Relaxed structures: Fe(110) on KCl(001) (rock salt structure)

The metal film is strained to fit the substrate, and the learned potential PET-MAD placed it. DFT then relaxed the substrate's upper half and the film's two nearest planes, with the rest of the film rigid.

The interface (18 Cl, 80 Fe and 18 K atoms), relaxed in r2SCAN+rVV10:
116
Lattice="4.4089 8.8178 0 -8.8178 8.8178 0 0 0 26.1733" pbc="T T F"
Cl 0 0 5.5
K -2.203 2.204 5.518
Cl -4.409 4.409 5.5
Cl 0 4.409 5.5
K -6.612 6.613 5.518
K -2.203 6.613 5.518
K 2.206 6.613 5.518
Cl -4.409 8.818 5.5
Cl 0 8.818 5.5
K -6.612 11.022 5.518
K -2.203 11.022 5.518
Cl -4.409 13.227 5.5
K 0 0 8.635
Cl -2.204 2.204 8.635
K -4.409 4.409 8.635
K 0 4.409 8.635
Cl -6.613 6.613 8.635
Cl -2.204 6.613 8.635
Cl 2.204 6.613 8.635
K -4.409 8.818 8.635
K 0 8.818 8.635
Cl -6.613 11.022 8.635
Cl -2.204 11.022 8.635
K -4.409 13.227 8.635
Cl -4.395 8.829 11.623
Cl 0.026 4.379 11.704
K -2.153 6.646 11.741
Cl 0.066 8.854 11.713
K -2.217 10.976 11.732
K -6.469 11.132 11.742
K -2.133 2.175 11.754
K -6.455 6.612 11.753
K 2.156 6.637 11.766
Cl 0.053 13.103 12.047
Cl -4.345 13.421 11.977
Cl -8.654 8.867 12.478
Fe 0.062 12.7 14.543
Fe -4.511 13.948 14.645
Fe 0.778 8.688 14.777
Fe 3.517 9.094 14.755
Fe 0.319 2.485 14.93
Fe -1.402 4.268 14.867
Fe 1.395 4.688 14.878
Fe -0.338 6.481 14.94
Fe -4.929 7.792 14.88
Fe -2.102 8.234 14.943
Fe -6.664 9.566 14.904
Fe -3.871 10.009 14.889
Fe -3.453 16.173 14.904
Fe -3.173 6.039 14.989
Fe 2.508 6.866 15.01
Fe -0.989 10.459 14.951
Fe 1.825 10.926 15.009
Fe -5.637 11.755 14.987
Fe -2.742 12.196 14.955
Fe -1.695 14.451 14.985
Fe -2.897 4.042 16.836
Fe -8.179 9.328 16.826
Fe -1.103 2.278 16.89
Fe -0.01 4.482 16.872
Fe -4.639 5.81 16.89
Fe -1.76 6.245 16.909
Fe 1.086 6.686 16.906
Fe -6.403 7.57 16.873
Fe -3.537 8.011 16.888
Fe -0.652 8.456 16.863
Fe 2.201 8.893 16.861
Fe -5.291 9.778 16.891
Fe -2.436 10.221 16.892
Fe 0.424 10.654 16.902
Fe -7.075 11.534 16.898
Fe -4.186 11.981 16.892
Fe -1.302 12.432 16.857
Fe -5.942 13.74 16.851
Fe -3.121 14.177 16.871
Fe -4.85 15.945 16.881
Fe 0.323 2.507 18.887
Fe -1.44 4.271 18.887
Fe 1.425 4.712 18.887
Fe -3.204 6.035 18.887
Fe -0.338 6.475 18.887
Fe 2.527 6.916 18.887
Fe -4.968 7.798 18.887
Fe -2.102 8.239 18.887
Fe 0.764 8.68 18.887
Fe 3.63 9.121 18.887
Fe -6.731 9.562 18.887
Fe -3.865 10.002 18.887
Fe -1 10.443 18.887
Fe 1.866 10.884 18.887
Fe -5.629 11.766 18.887
Fe -2.763 12.207 18.887
Fe 0.103 12.648 18.887
Fe -4.527 13.971 18.887
Fe -1.661 14.412 18.887
Fe -3.425 16.175 18.887
Fe -1.11 2.287 20.906
Fe -2.873 4.051 20.906
Fe -0.008 4.491 20.906
Fe -4.637 5.814 20.906
Fe -1.771 6.255 20.906
Fe 1.095 6.696 20.906
Fe -6.401 7.578 20.906
Fe -3.535 8.018 20.906
Fe -0.669 8.459 20.906
Fe 2.197 8.9 20.906
Fe -8.164 9.341 20.906
Fe -5.298 9.782 20.906
Fe -2.433 10.223 20.906
Fe 0.433 10.664 20.906
Fe -7.062 11.546 20.906
Fe -4.196 11.986 20.906
Fe -1.33 12.427 20.906
Fe -5.96 13.75 20.906
Fe -3.094 14.191 20.906
Fe -4.857 15.955 20.906

The substrate's slab alone (18 Cl and 18 K atoms), relaxed in r2SCAN+rVV10:
36
Lattice="4.4089 8.8178 0 -8.8178 8.8178 0 0 0 26.1733" pbc="T T F"
Cl 0 0 5.5
K -2.203 2.204 5.518
Cl -4.409 4.409 5.5
Cl 0 4.409 5.5
K -6.612 6.613 5.518
K -2.203 6.613 5.518
K 2.206 6.613 5.518
Cl -4.409 8.818 5.5
Cl 0 8.818 5.5
K -6.612 11.022 5.518
K -2.203 11.022 5.518
Cl -4.409 13.227 5.5
K 0 0 8.635
Cl -2.204 2.204 8.635
K -4.409 4.409 8.635
K 0 4.409 8.635
Cl -6.613 6.613 8.635
Cl -2.204 6.613 8.635
Cl 2.204 6.613 8.635
K -4.409 8.818 8.635
K 0 8.818 8.635
Cl -6.613 11.022 8.635
Cl -2.204 11.022 8.635
K -4.409 13.227 8.635
K -2.205 2.204 11.749
K -6.614 6.613 11.749
K -2.205 6.613 11.749
K 2.204 6.613 11.749
K -6.614 11.022 11.749
K -2.205 11.022 11.749
Cl 0 0 11.773
Cl -4.409 4.409 11.773
Cl 0 4.409 11.773
Cl -4.409 8.818 11.773
Cl 0 8.818 11.773
Cl -4.409 13.227 11.773

The strained film alone (80 Fe atoms), relaxed in r2SCAN+rVV10:
80
Lattice="4.4089 8.8178 0 -8.8178 8.8178 0 0 0 26.1733" pbc="T T F"
Fe -0.293 2.464 14.12
Fe -2.056 4.228 14.12
Fe 0.81 4.668 14.12
Fe -3.82 5.991 14.12
Fe -0.954 6.432 14.12
Fe 1.912 6.873 14.12
Fe -5.583 7.755 14.12
Fe -2.717 8.196 14.12
Fe 0.148 8.636 14.12
Fe 3.014 9.077 14.12
Fe -7.347 9.518 14.12
Fe -4.481 9.959 14.12
Fe -1.615 10.4 14.12
Fe 1.251 10.841 14.12
Fe -6.245 11.723 14.12
Fe -3.379 12.164 14.12
Fe -0.513 12.604 14.12
Fe -5.142 13.927 14.12
Fe -2.276 14.368 14.12
Fe -4.04 16.132 14.12
Fe 0.037 0.486 16.092
Fe -1.726 2.25 16.092
Fe 1.14 2.691 16.092
Fe -3.49 4.013 16.092
Fe -0.624 4.454 16.092
Fe 2.242 4.895 16.092
Fe -5.253 5.777 16.092
Fe -2.387 6.218 16.092
Fe 0.478 6.659 16.092
Fe 3.344 7.1 16.092
Fe -7.017 7.54 16.092
Fe -4.151 7.981 16.092
Fe -1.285 8.422 16.092
Fe 1.581 8.863 16.092
Fe -5.915 9.745 16.092
Fe -3.049 10.186 16.092
Fe -0.183 10.627 16.092
Fe -4.812 11.949 16.092
Fe -1.947 12.39 16.092
Fe -3.71 14.154 16.092
Fe -0.296 2.491 18.101
Fe -2.059 4.255 18.101
Fe 0.807 4.696 18.101
Fe -3.823 6.018 18.101
Fe -0.957 6.459 18.101
Fe 1.909 6.9 18.101
Fe -5.587 7.782 18.101
Fe -2.721 8.223 18.101
Fe 0.145 8.664 18.101
Fe 3.011 9.104 18.101
Fe -7.35 9.545 18.101
Fe -4.484 9.986 18.101
Fe -1.618 10.427 18.101
Fe 1.247 10.868 18.101
Fe -6.248 11.75 18.101
Fe -3.382 12.191 18.101
Fe -0.516 12.632 18.101
Fe -5.146 13.954 18.101
Fe -2.28 14.395 18.101
Fe -4.043 16.159 18.101
Fe 0.035 0.507 20.119
Fe -1.729 2.271 20.119
Fe 1.137 2.712 20.119
Fe -3.492 4.034 20.119
Fe -0.626 4.475 20.119
Fe 2.239 4.916 20.119
Fe -5.256 5.798 20.119
Fe -2.39 6.239 20.119
Fe 0.476 6.679 20.119
Fe 3.342 7.12 20.119
Fe -7.019 7.561 20.119
Fe -4.154 8.002 20.119
Fe -1.288 8.443 20.119
Fe 1.578 8.884 20.119
Fe -5.917 9.766 20.119
Fe -3.051 10.207 20.119
Fe -0.185 10.648 20.119
Fe -4.815 11.97 20.119
Fe -1.949 12.411 20.119
Fe -3.713 14.175 20.119
